Relaxed structures: P6/mmm YbSi2(10-11) on P-4m2 Ga2AsP(100) [zincblende (110)]

2 cells of YbSi2(10-11) on 2 of Ga2AsP(100), with [1-210] along [010]; the film is strained by +2.3% and −2.1% in the plane and +0.5% along its normal. The learned potential PET-MAD placed the film on the substrate, for up to three pairs of terminations. DFT then relaxed up to 6 Å on each side of the interface, with the rest of the substrate held and the rest of the film rigid, and the same atoms of each slab alone.

The interface (12 As, 24 Ga, 12 P, 20 Si and 10 Yb atoms), relaxed in r2SCAN+rVV10:
78
Lattice="3.9122 0 0 0 11.1223 0 0 0 50.4" pbc="T T F"
As 0 0.17 7.258
As 0 5.731 7.258
Ga 1.956 4.547 7.993
Ga 1.956 10.108 7.993
Ga 0.007 1.435 9.38
Ga 0.007 6.996 9.38
P 1.962 2.784 9.527
P 1.962 8.345 9.527
As 0.004 0.038 11.419
As 0.004 5.599 11.419
Ga 1.96 4.15 11.477
Ga 1.96 9.711 11.477
Ga 0 1.439 13.405
P 1.956 2.781 13.405
Ga 0 7 13.405
P 1.956 8.342 13.405
As 0 0 15.361
Ga 1.956 4.122 15.361
As 0 5.561 15.361
Ga 1.956 9.683 15.361
Ga 0 1.439 17.317
P 1.956 2.781 17.317
Ga 0 7 17.317
P 1.956 8.342 17.317
As 0 0 19.273
Ga 1.956 4.122 19.273
As 0 5.561 19.273
Ga 1.956 9.683 19.273
Ga 0 1.439 21.229
P 1.956 2.781 21.229
Ga 0 7 21.229
P 1.956 8.342 21.229
As 0 0 23.185
Ga 1.956 4.122 23.185
As 0 5.561 23.185
Ga 1.956 9.683 23.185
P 1.972 2.776 25.139
Ga 3.891 6.998 25.149
P 1.937 8.338 25.139
Ga 0.019 1.436 25.151
Ga 1.908 4.093 27.11
As 3.885 5.536 27.104
Ga 2 9.653 27.113
As 0.022 11.097 27.107
Ga 3.662 1.454 29.008
Ga 0.239 7.012 29.007
P 1.732 2.842 29.098
P 2.171 8.401 29.102
Si 3.029 0.192 31.15
Si 0.844 5.752 31.152
Yb 2.918 3.447 31.607
Yb 0.951 9.004 31.598
Si 1.054 1.105 32.107
Si 2.818 6.663 32.111
Si 0.984 2.503 33.957
Si 2.887 8.065 33.957
Yb 2.957 0.237 34.32
Yb 0.915 5.798 34.322
Si 2.929 3.555 34.633
Si 0.942 9.118 34.63
Si 2.913 4.841 36.578
Si 0.957 10.402 36.578
Yb 0.958 2.557 36.936
Yb 2.914 8.118 36.936
Si 2.915 0.292 37.295
Si 0.959 5.853 37.295
Si 2.917 1.322 39.395
Si 0.961 6.883 39.395
Yb 2.917 4.649 39.676
Yb 0.961 10.211 39.676
Si 0.961 2.454 39.98
Si 2.918 8.015 39.98
Si 0.958 3.466 42.131
Si 2.914 9.028 42.131
Yb 2.915 1.161 42.391
Yb 0.959 6.722 42.391
Si 2.915 4.486 42.862
Si 0.959 10.047 42.862

The strained slab of P6/mmm YbSi2(10-11) alone (20 Si and 10 Yb atoms), relaxed in r2SCAN+rVV10:
30
Lattice="3.9122 0 0 0 11.1223 0 0 0 25.6" pbc="T T F"
Si 0.96 5.334 7.05
Si 2.916 10.895 7.05
Si 0.96 0.926 7.632
Yb 2.916 3.174 7.569
Si 2.916 6.487 7.632
Yb 0.96 8.735 7.569
Si 0.96 1.972 9.813
Si 2.917 7.533 9.813
Yb 0.961 5.342 10.16
Yb 2.917 10.903 10.16
Si 2.917 3.09 10.457
Si 0.96 8.65 10.457
Si 2.917 4.312 12.437
Si 0.961 9.873 12.437
Yb 0.961 2.028 12.794
Yb 2.917 7.589 12.794
Si 0.962 5.324 13.153
Si 2.918 10.885 13.153
Si 2.921 0.793 15.253
Si 0.965 6.354 15.253
Yb 2.921 4.12 15.534
Yb 0.965 9.682 15.534
Si 0.965 1.925 15.838
Si 2.921 7.487 15.838
Si 0.961 2.938 17.989
Si 2.917 8.499 17.989
Yb 2.919 0.632 18.249
Yb 0.963 6.194 18.249
Si 2.919 3.957 18.721
Si 0.963 9.518 18.721

The interface (12 As, 24 Ga, 12 P, 20 Si and 10 Yb atoms), relaxed in r2SCAN+rVV10:
78
Lattice="3.9122 0 0 0 11.1223 0 0 0 50.4" pbc="T T F"
P 1.956 2.947 7.351
P 1.956 8.508 7.351
Ga 3.911 1.808 7.892
Ga 3.911 7.369 7.892
Ga 1.962 4.116 9.419
Ga 1.962 9.678 9.419
As 0.005 5.553 9.462
As 0.005 11.114 9.462
Ga 0.002 1.444 11.433
P 1.958 2.796 11.419
Ga 0.002 7.005 11.433
P 1.958 8.357 11.419
As 0 0 13.38
Ga 1.956 4.122 13.38
As 0 5.561 13.38
Ga 1.956 9.683 13.38
Ga 0 1.439 15.336
P 1.956 2.781 15.336
Ga 0 7 15.336
P 1.956 8.342 15.336
As 0 0 17.293
Ga 1.956 4.122 17.293
As 0 5.561 17.293
Ga 1.956 9.683 17.293
Ga 0 1.439 19.249
P 1.956 2.781 19.249
Ga 0 7 19.249
P 1.956 8.342 19.249
As 0 0 21.205
Ga 1.956 4.122 21.205
As 0 5.561 21.205
Ga 1.956 9.683 21.205
Ga 0 1.439 23.161
P 1.956 2.781 23.161
Ga 0 7 23.161
P 1.956 8.342 23.161
Ga 1.981 4.117 25.116
As 0.025 5.554 25.129
Ga 1.931 9.677 25.117
As 3.887 11.114 25.129
Ga 0.035 1.397 27.119
P 1.967 2.741 27.053
Ga 3.876 6.957 27.121
P 1.945 8.301 27.055
Ga 1.662 4.113 28.936
Ga 2.252 9.677 28.935
As 0.278 0.041 29.134
As 3.635 5.6 29.137
Si 1.119 2.856 31.088
Si 2.812 8.42 31.086
Yb 1.047 6.082 31.65
Yb 2.889 0.523 31.656
Si 3.061 3.67 32.132
Si 0.871 9.232 32.131
Si 2.983 5.17 33.905
Si 0.949 10.731 33.905
Yb 1.034 2.858 34.316
Yb 2.898 8.42 34.315
Si 2.916 0.586 34.674
Si 1.016 6.149 34.672
Si 2.944 1.915 36.577
Si 0.988 7.476 36.577
Yb 2.944 5.192 36.934
Yb 0.988 10.753 36.934
Si 0.989 2.927 37.293
Si 2.945 8.488 37.293
Si 0.992 3.957 39.393
Si 2.948 9.518 39.393
Yb 2.947 1.723 39.674
Yb 0.991 7.284 39.674
Si 2.948 5.089 39.978
Si 0.992 10.65 39.978
Si 0.988 0.54 42.129
Si 2.944 6.101 42.129
Yb 0.99 3.796 42.389
Yb 2.946 9.357 42.389
Si 2.945 1.559 42.86
Si 0.989 7.12 42.86
